Relaxed structures: R-3c Ga2O3(01-12) on I41/amd SrCu2O2(100)

2 cells of Ga2O3(01-12) on 1 of SrCu2O2(100), with [01-1-1] along [010]; the film is strained by +1.8% and −1.4% in the plane and +0.0% along its normal. The learned potential PET-MAD placed the film on the substrate, for up to three pairs of terminations. DFT then relaxed up to 6 Å on each side of the interface, with the rest of the substrate held and the rest of the film rigid, and the same atoms of each slab alone.

The strained slab of R-3c Ga2O3(01-12) alone (40 Ga and 60 O atoms), relaxed in r2SCAN+rVV10:
100
Lattice="5.4182 0 0 0 9.8326 0 0 0 30.24" pbc="T T F"
O 1.787 3.245 6.808
O 4.496 4.201 6.807
O 1.787 8.161 6.807
O 4.496 9.118 6.807
Ga 0.001 2.643 7.214
Ga 2.71 4.802 7.214
Ga 0.001 7.56 7.214
Ga 2.71 9.719 7.214
O 1.169 0.996 7.77
O 3.878 1.533 7.77
O 1.169 5.912 7.769
O 3.878 6.45 7.77
Ga 5.077 0.075 8.583
Ga 2.369 2.454 8.583
Ga 5.077 4.992 8.583
Ga 2.368 7.37 8.583
O 0.411 3.264 9.025
O 3.12 4.181 9.025
O 0.411 8.181 9.025
O 3.12 9.098 9.025
O 4.917 0.793 10.365
O 2.208 1.737 10.364
O 4.917 5.709 10.364
O 2.208 6.654 10.364
Ga 2.988 0.03 10.746
Ga 0.279 2.5 10.747
Ga 2.988 4.946 10.746
Ga 0.279 7.416 10.747
O 4.197 3.459 11.51
O 1.488 3.988 11.509
O 4.197 8.375 11.509
O 1.488 8.904 11.508
Ga 5.402 0.03 12.244
Ga 2.692 2.5 12.244
Ga 5.402 4.946 12.244
Ga 2.692 7.416 12.244
O 3.474 0.786 12.583
O 0.767 1.746 12.583
O 3.474 5.702 12.583
O 0.767 6.662 12.583
O 2.537 3.245 14.011
O 5.247 4.205 14.011
O 2.537 8.161 14.011
O 5.247 9.121 14.011
Ga 0.613 2.493 14.35
Ga 0.613 7.409 14.35
Ga 3.322 0.044 14.351
Ga 3.322 4.961 14.351
O 1.817 1.001 15.112
O 4.526 1.53 15.112
O 1.817 5.918 15.112
O 4.526 6.447 15.112
Ga 0.313 0.042 15.875
Ga 3.022 2.488 15.875
Ga 0.313 4.958 15.875
Ga 3.022 7.404 15.875
O 1.094 3.244 16.214
O 3.806 4.204 16.215
O 1.094 8.16 16.214
O 3.806 9.12 16.215
O 0.157 0.787 17.642
O 2.867 1.747 17.642
O 0.157 5.703 17.642
O 2.867 6.663 17.642
Ga 3.652 0.035 17.981
Ga 0.943 2.503 17.982
Ga 3.652 4.951 17.981
Ga 0.943 7.419 17.982
O 4.856 3.459 18.743
O 2.147 3.989 18.743
O 4.856 8.376 18.743
O 2.147 8.905 18.743
Ga 0.643 0.032 19.495
Ga 3.352 2.504 19.495
Ga 0.643 4.948 19.495
Ga 3.352 7.42 19.495
O 4.134 0.797 19.87
O 1.427 1.737 19.87
O 4.134 5.713 19.87
O 1.427 6.653 19.87
O 3.213 3.269 21.221
O 0.504 4.183 21.221
O 3.213 8.185 21.221
O 0.504 9.099 21.221
Ga 3.976 0.081 21.655
Ga 1.267 2.454 21.654
Ga 3.976 4.997 21.655
Ga 1.267 7.37 21.654
O 2.463 0.995 22.47
O 5.171 1.538 22.468
O 2.463 5.912 22.47
O 5.171 6.455 22.468
Ga 3.637 2.651 23.029
Ga 0.928 4.801 23.029
Ga 3.637 7.567 23.029
Ga 0.928 9.717 23.029
O 1.848 3.239 23.445
O 4.558 4.212 23.447
O 1.848 8.155 23.445
O 4.558 9.128 23.447
